Relaxed structures from a DFT study of SiF2I2 adsorbed on Co/Si-terminated CoSi(100)

They can include metastable forms and reference structures, such as a clean host or a free molecule. Learned potentials proposed many of the starting structures, and made any amorphous part.

A slab (Co48F2I2Si49), relaxed in rev-vdW-DF2 with the first 48 atoms held:
101
Lattice="12.4992 0 0 -3.1248 9.3744 0 0 0 25" pbc="T T F"
Co 0 2.219 6
Co 6.25 2.219 6
Co 3.125 5.344 6
Co 9.374 5.344 6
Co 0 8.469 6
Co 6.25 8.469 6
Si 0.983 0 6.055
Si 7.232 0 6.055
Si 4.107 3.125 6.055
Si 10.357 3.125 6.055
Si 0.983 6.25 6.055
Si 7.232 6.25 6.055
Si 4.687 0.58 6.874
Si 10.937 0.58 6.874
Co 2.468 1.562 6.929
Co 8.718 1.562 6.929
Si 1.562 3.704 6.874
Si 7.812 3.704 6.874
Co -0.657 4.687 6.929
Co 5.593 4.687 6.929
Si -1.562 6.829 6.874
Si 4.687 6.829 6.874
Co 2.468 7.812 6.929
Co 8.718 7.812 6.929
Co 4.687 2.468 8.21
Co 10.937 2.468 8.21
Co 1.562 5.593 8.21
Co 7.812 5.593 8.21
Co -1.562 8.718 8.21
Co 4.687 8.718 8.21
Si 0.58 1.562 8.264
Si 6.829 1.562 8.264
Si 3.704 4.687 8.264
Si 9.954 4.687 8.264
Si 0.58 7.812 8.264
Si 6.829 7.812 8.264
Co 5.344 0 9.139
Co 11.594 0 9.139
Si 3.125 0.983 9.084
Si 9.374 0.983 9.084
Co 2.219 3.125 9.139
Co 8.469 3.125 9.139
Si 0 4.107 9.084
Si 6.25 4.107 9.084
Co -0.906 6.25 9.139
Co 5.344 6.25 9.139
Si 3.125 7.232 9.084
Si 9.374 7.232 9.084
Co 0.015 2.22 10.432
Co 6.265 2.213 10.424
Co 3.144 5.336 10.421
Co 9.384 5.341 10.428
Co 0.012 8.474 10.431
Co 6.261 8.465 10.427
Si 0.985 0.002 10.495
Si 4.115 3.122 10.487
Si 10.357 3.123 10.49
Si 7.232 6.246 10.493
Si 0.987 6.253 10.476
Si 4.11 9.371 10.492
Si 4.703 0.566 11.3
Si 10.941 0.568 11.306
Co 8.736 1.535 11.316
Co 2.477 1.558 11.349
Si 1.592 3.696 11.3
Si 7.817 3.692 11.306
Co -0.656 4.688 11.313
Co 5.615 4.658 11.31
Si -1.552 6.821 11.324
Si 4.694 6.814 11.302
Co 2.484 7.781 11.302
Co 8.731 7.788 11.308
Co 4.735 2.48 12.602
Co 10.977 2.487 12.614
Co 1.609 5.6 12.581
Co 7.856 5.615 12.618
Co -1.527 8.725 12.616
Co 4.725 8.732 12.61
Si 0.603 1.517 12.831
Si 6.855 1.537 12.849
Si 3.727 4.65 12.831
Si 9.966 4.666 12.828
Si 0.603 7.765 12.829
Si 6.847 7.794 12.842
Co 8.456 3.07 13.413
Si 0.083 4.032 13.377
Co 5.326 6.19 13.407
Co 2.209 9.307 13.405
Co 8.452 9.32 13.422
Si 3.236 0.905 13.463
Si 9.464 0.941 13.481
Co 2.203 3.05 13.514
Si 6.34 4.066 13.477
Co -0.892 6.136 13.514
Si 3.213 7.18 13.459
Si 9.443 7.201 13.461
I 2.292 3.127 16.105
I -0.731 6.2 16.095
F 2.595 6.449 16.548
Si 1.486 5.357 16.887
F 1.391 5.267 18.478

A slab (Co48F2I2Si49), relaxed in rev-vdW-DF2 with the first 48 atoms held:
101
Lattice="12.4992 0 0 -3.1248 9.3744 0 0 0 25" pbc="T T F"
Co 0 2.219 6
Co 6.25 2.219 6
Co 3.125 5.344 6
Co 9.374 5.344 6
Co 0 8.469 6
Co 6.25 8.469 6
Si 0.983 0 6.055
Si 7.232 0 6.055
Si 4.107 3.125 6.055
Si 10.357 3.125 6.055
Si 0.983 6.25 6.055
Si 7.232 6.25 6.055
Si 4.687 0.58 6.874
Si 10.937 0.58 6.874
Co 2.468 1.562 6.929
Co 8.718 1.562 6.929
Si 1.562 3.704 6.874
Si 7.812 3.704 6.874
Co -0.657 4.687 6.929
Co 5.593 4.687 6.929
Si -1.562 6.829 6.874
Si 4.687 6.829 6.874
Co 2.468 7.812 6.929
Co 8.718 7.812 6.929
Co 4.687 2.468 8.21
Co 10.937 2.468 8.21
Co 1.562 5.593 8.21
Co 7.812 5.593 8.21
Co -1.562 8.718 8.21
Co 4.687 8.718 8.21
Si 0.58 1.562 8.264
Si 6.829 1.562 8.264
Si 3.704 4.687 8.264
Si 9.954 4.687 8.264
Si 0.58 7.812 8.264
Si 6.829 7.812 8.264
Co 5.344 0 9.139
Co 11.594 0 9.139
Si 3.125 0.983 9.084
Si 9.374 0.983 9.084
Co 2.219 3.125 9.139
Co 8.469 3.125 9.139
Si 0 4.107 9.084
Si 6.25 4.107 9.084
Co -0.906 6.25 9.139
Co 5.344 6.25 9.139
Si 3.125 7.232 9.084
Si 9.374 7.232 9.084
Co 0.011 2.215 10.428
Co 6.261 2.224 10.43
Co 3.14 5.347 10.431
Co 9.389 5.337 10.425
Co 0.01 8.466 10.428
Co 6.27 8.46 10.419
Si 7.238 0.005 10.471
Si 4.11 3.128 10.497
Si 10.359 3.122 10.494
Si 0.982 6.248 10.491
Si 7.24 6.245 10.487
Si -2.143 9.371 10.493
Si 4.697 0.574 11.321
Si 10.943 0.565 11.304
Co 2.481 1.539 11.307
Co 8.735 1.532 11.302
Si 1.566 3.692 11.307
Si 7.828 3.692 11.301
Co -0.639 4.66 11.316
Co 5.603 4.68 11.347
Si -1.557 6.817 11.306
Si 4.718 6.817 11.301
Co 2.466 7.814 11.315
Co 8.741 7.783 11.309
Co 4.725 2.475 12.622
Co 10.973 2.481 12.612
Co 1.602 5.609 12.612
Co 7.86 5.607 12.607
Co -1.518 8.741 12.619
Co 4.732 8.727 12.568
Si 0.596 1.543 12.844
Si 6.855 1.516 12.819
Si 3.729 4.643 12.842
Si 9.98 4.661 12.849
Si 0.594 7.79 12.835
Si 6.848 7.78 12.814
Co 2.202 3.068 13.423
Co 8.457 3.058 13.407
Co -0.918 6.195 13.414
Si 3.21 7.157 13.375
Co 8.448 9.313 13.411
Si 3.193 0.949 13.455
Si 9.458 0.93 13.471
Si 6.361 4.034 13.464
Si 0.089 4.065 13.483
Co 5.336 6.169 13.508
Si 9.466 7.192 13.478
Co 2.231 9.271 13.509
I 5.676 0.098 16.079
I 5.599 6.485 16.084
F 2.323 6.187 16.649
Si 3.415 7.306 16.948
F 3.553 7.45 18.529

A slab (Co48F2I2Si49), relaxed in rev-vdW-DF2 with the first 48 atoms held:
101
Lattice="12.4992 0 0 -3.1248 9.3744 0 0 0 25" pbc="T T F"
Co 0 2.219 6
Co 6.25 2.219 6
Co 3.125 5.344 6
Co 9.374 5.344 6
Co 0 8.469 6
Co 6.25 8.469 6
Si 0.983 0 6.055
Si 7.232 0 6.055
Si 4.107 3.125 6.055
Si 10.357 3.125 6.055
Si 0.983 6.25 6.055
Si 7.232 6.25 6.055
Si 4.687 0.58 6.874
Si 10.937 0.58 6.874
Co 2.468 1.562 6.929
Co 8.718 1.562 6.929
Si 1.562 3.704 6.874
Si 7.812 3.704 6.874
Co -0.657 4.687 6.929
Co 5.593 4.687 6.929
Si -1.562 6.829 6.874
Si 4.687 6.829 6.874
Co 2.468 7.812 6.929
Co 8.718 7.812 6.929
Co 4.687 2.468 8.21
Co 10.937 2.468 8.21
Co 1.562 5.593 8.21
Co 7.812 5.593 8.21
Co -1.562 8.718 8.21
Co 4.687 8.718 8.21
Si 0.58 1.562 8.264
Si 6.829 1.562 8.264
Si 3.704 4.687 8.264
Si 9.954 4.687 8.264
Si 0.58 7.812 8.264
Si 6.829 7.812 8.264
Co 5.344 0 9.139
Co 11.594 0 9.139
Si 3.125 0.983 9.084
Si 9.374 0.983 9.084
Co 2.219 3.125 9.139
Co 8.469 3.125 9.139
Si 0 4.107 9.084
Si 6.25 4.107 9.084
Co -0.906 6.25 9.139
Co 5.344 6.25 9.139
Si 3.125 7.232 9.084
Si 9.374 7.232 9.084
Co 0.015 2.222 10.432
Co 6.264 2.212 10.425
Co 3.145 5.335 10.419
Co 9.384 5.341 10.428
Co 0.011 8.474 10.43
Co 6.261 8.464 10.428
Si 0.985 0.003 10.497
Si 4.116 3.121 10.487
Si 10.356 3.123 10.491
Si 7.232 6.246 10.493
Si 0.988 6.255 10.471
Si 4.109 9.371 10.494
Si 4.703 0.567 11.301
Si 10.941 0.567 11.307
Co 8.735 1.535 11.316
Co 2.479 1.554 11.347
Si 1.593 3.692 11.301
Si 7.818 3.692 11.306
Co -0.659 4.689 11.316
Co 5.616 4.658 11.309
Si -1.553 6.824 11.321
Si 4.693 6.815 11.304
Co 2.486 7.781 11.301
Co 8.731 7.788 11.307
Co 4.735 2.482 12.607
Co 10.976 2.484 12.612
Co 1.607 5.602 12.568
Co 7.856 5.615 12.619
Co -1.525 8.725 12.622
Co 4.724 8.73 12.612
Si 0.604 1.518 12.841
Si 6.855 1.536 12.849
Si 3.723 4.655 12.814
Si 9.968 4.665 12.834
Si 0.606 7.764 12.82
Si 6.845 7.793 12.844
Co 8.456 3.07 13.414
Si 0.085 4.032 13.375
Co 5.323 6.188 13.411
Co 2.207 9.307 13.407
Co 8.452 9.318 13.423
Si 3.236 0.909 13.464
Si 9.463 0.94 13.482
Co 2.211 3.043 13.507
Si 6.341 4.067 13.477
Co -0.895 6.145 13.509
Si 3.208 7.179 13.471
Si 9.442 7.199 13.454
I 2.469 3.358 16.085
I -0.581 6.34 16.081
F -0.803 3.058 16.664
Si 0.289 4.179 16.955
F 0.435 4.331 18.536

A slab (Co48F2I2Si49), relaxed in rev-vdW-DF2 with the first 48 atoms held:
101
Lattice="12.4992 0 0 -3.1248 9.3744 0 0 0 25" pbc="T T F"
Co 0 2.219 6
Co 6.25 2.219 6
Co 3.125 5.344 6
Co 9.374 5.344 6
Co 0 8.469 6
Co 6.25 8.469 6
Si 0.983 0 6.055
Si 7.232 0 6.055
Si 4.107 3.125 6.055
Si 10.357 3.125 6.055
Si 0.983 6.25 6.055
Si 7.232 6.25 6.055
Si 4.687 0.58 6.874
Si 10.937 0.58 6.874
Co 2.468 1.562 6.929
Co 8.718 1.562 6.929
Si 1.562 3.704 6.874
Si 7.812 3.704 6.874
Co -0.657 4.687 6.929
Co 5.593 4.687 6.929
Si -1.562 6.829 6.874
Si 4.687 6.829 6.874
Co 2.468 7.812 6.929
Co 8.718 7.812 6.929
Co 4.687 2.468 8.21
Co 10.937 2.468 8.21
Co 1.562 5.593 8.21
Co 7.812 5.593 8.21
Co -1.562 8.718 8.21
Co 4.687 8.718 8.21
Si 0.58 1.562 8.264
Si 6.829 1.562 8.264
Si 3.704 4.687 8.264
Si 9.954 4.687 8.264
Si 0.58 7.812 8.264
Si 6.829 7.812 8.264
Co 5.344 0 9.139
Co 11.594 0 9.139
Si 3.125 0.983 9.084
Si 9.374 0.983 9.084
Co 2.219 3.125 9.139
Co 8.469 3.125 9.139
Si 0 4.107 9.084
Si 6.25 4.107 9.084
Co -0.906 6.25 9.139
Co 5.344 6.25 9.139
Si 3.125 7.232 9.084
Si 9.374 7.232 9.084
Co 0.014 2.215 10.429
Co 6.268 2.222 10.425
Co 3.137 5.337 10.426
Co 9.391 5.34 10.422
Co 0.011 8.477 10.429
Co 6.262 8.46 10.427
Si 0.983 0.005 10.501
Si 4.113 3.127 10.486
Si 10.361 3.118 10.492
Si 0.981 6.25 10.48
Si 7.237 6.251 10.486
Si 4.111 9.37 10.489
Si 4.7 0.572 11.3
Si 10.944 0.562 11.306
Co 8.739 1.527 11.313
Co 2.476 1.562 11.347
Si 1.571 3.692 11.322
Si 7.836 3.691 11.291
Co -0.644 4.665 11.303
Co 5.606 4.679 11.329
Si -1.559 6.823 11.305
Si 4.701 6.815 11.321
Co 2.476 7.79 11.293
Co 8.734 7.784 11.313
Co 4.739 2.485 12.596
Co 10.988 2.485 12.613
Co 1.597 5.614 12.594
Co 7.864 5.605 12.597
Co -1.523 8.738 12.62
Co 4.724 8.719 12.609
Si 6.868 1.528 12.847
Si 3.709 4.65 12.79
Si 9.984 4.673 12.844
Si 0.606 7.795 12.841
Si 6.842 7.762 12.847
Si 0.605 1.536 12.856
Co 8.478 3.063 13.394
Si 6.373 4.024 13.428
Si 0.068 4.084 13.449
Co -0.915 6.201 13.414
Si 3.179 7.194 13.431
Co 2.215 9.322 13.412
Co 8.448 9.312 13.413
Si 3.238 0.924 13.469
Si 9.471 0.929 13.474
Co 2.228 3.049 13.527
Co 5.323 6.131 13.515
Si 9.464 7.191 13.481
I 2.351 3.469 16.104
I 5.459 6.273 16.11
F 5.665 2.943 16.498
Si 4.624 4.073 16.913
F 4.58 4.127 18.506

A slab (Co48F2I2Si49), relaxed in rev-vdW-DF2 with the first 48 atoms held:
101
Lattice="12.4992 0 0 -3.1248 9.3744 0 0 0 25" pbc="T T F"
Co 0 2.219 6
Co 6.25 2.219 6
Co 3.125 5.344 6
Co 9.374 5.344 6
Co 0 8.469 6
Co 6.25 8.469 6
Si 0.983 0 6.055
Si 7.232 0 6.055
Si 4.107 3.125 6.055
Si 10.357 3.125 6.055
Si 0.983 6.25 6.055
Si 7.232 6.25 6.055
Si 4.687 0.58 6.874
Si 10.937 0.58 6.874
Co 2.468 1.562 6.929
Co 8.718 1.562 6.929
Si 1.562 3.704 6.874
Si 7.812 3.704 6.874
Co -0.657 4.687 6.929
Co 5.593 4.687 6.929
Si -1.562 6.829 6.874
Si 4.687 6.829 6.874
Co 2.468 7.812 6.929
Co 8.718 7.812 6.929
Co 4.687 2.468 8.21
Co 10.937 2.468 8.21
Co 1.562 5.593 8.21
Co 7.812 5.593 8.21
Co -1.562 8.718 8.21
Co 4.687 8.718 8.21
Si 0.58 1.562 8.264
Si 6.829 1.562 8.264
Si 3.704 4.687 8.264
Si 9.954 4.687 8.264
Si 0.58 7.812 8.264
Si 6.829 7.812 8.264
Co 5.344 0 9.139
Co 11.594 0 9.139
Si 3.125 0.983 9.084
Si 9.374 0.983 9.084
Co 2.219 3.125 9.139
Co 8.469 3.125 9.139
Si 0 4.107 9.084
Si 6.25 4.107 9.084
Co -0.906 6.25 9.139
Co 5.344 6.25 9.139
Si 3.125 7.232 9.084
Si 9.374 7.232 9.084
Co 0.021 2.223 10.423
Co 6.263 2.215 10.43
Co 3.139 5.34 10.425
Co 9.387 5.336 10.425
Co 0.014 8.461 10.428
Co 6.26 8.477 10.429
Si 7.232 0.004 10.501
Si 4.111 3.119 10.493
Si 10.363 3.127 10.484
Si 0.987 6.25 10.489
Si 7.23 6.247 10.481
Si -2.137 9.372 10.484
Si 4.694 0.564 11.307
Si 10.952 0.572 11.294
Co 2.49 1.53 11.311
Co 8.724 1.562 11.348
Si 1.585 3.692 11.296
Si 7.82 3.693 11.321
Co -0.642 4.678 11.33
Co 5.607 4.664 11.307
Si -1.547 6.814 11.318
Si 4.69 6.821 11.306
Co 2.484 7.784 11.315
Co 8.725 7.788 11.289
Co 4.738 2.487 12.617
Co 10.992 2.48 12.59
Co 1.61 5.606 12.606
Co 7.851 5.61 12.599
Co -1.526 8.725 12.601
Co 4.726 8.735 12.618
Si 0.619 1.53 12.846
Si 9.963 4.645 12.788
Si 3.734 4.672 12.847
Si 0.59 7.765 12.846
Si 6.856 7.79 12.839
Si 6.852 1.538 12.857
Co 2.225 3.063 13.401
Si 0.117 4.022 13.439
Co 5.335 6.199 13.416
Si 9.433 7.2 13.418
Co 2.197 9.314 13.414
Co 8.467 9.32 13.403
Si 3.219 0.931 13.473
Si 9.488 0.913 13.456
Co 8.475 3.056 13.528
Si 6.326 4.084 13.459
Co -0.931 6.132 13.514
Si 3.214 7.192 13.482
I 8.917 3.131 16.111
I -0.749 6.229 16.114
F 8.431 6.444 16.478
Si 9.549 5.395 16.907
F 9.592 5.36 18.5
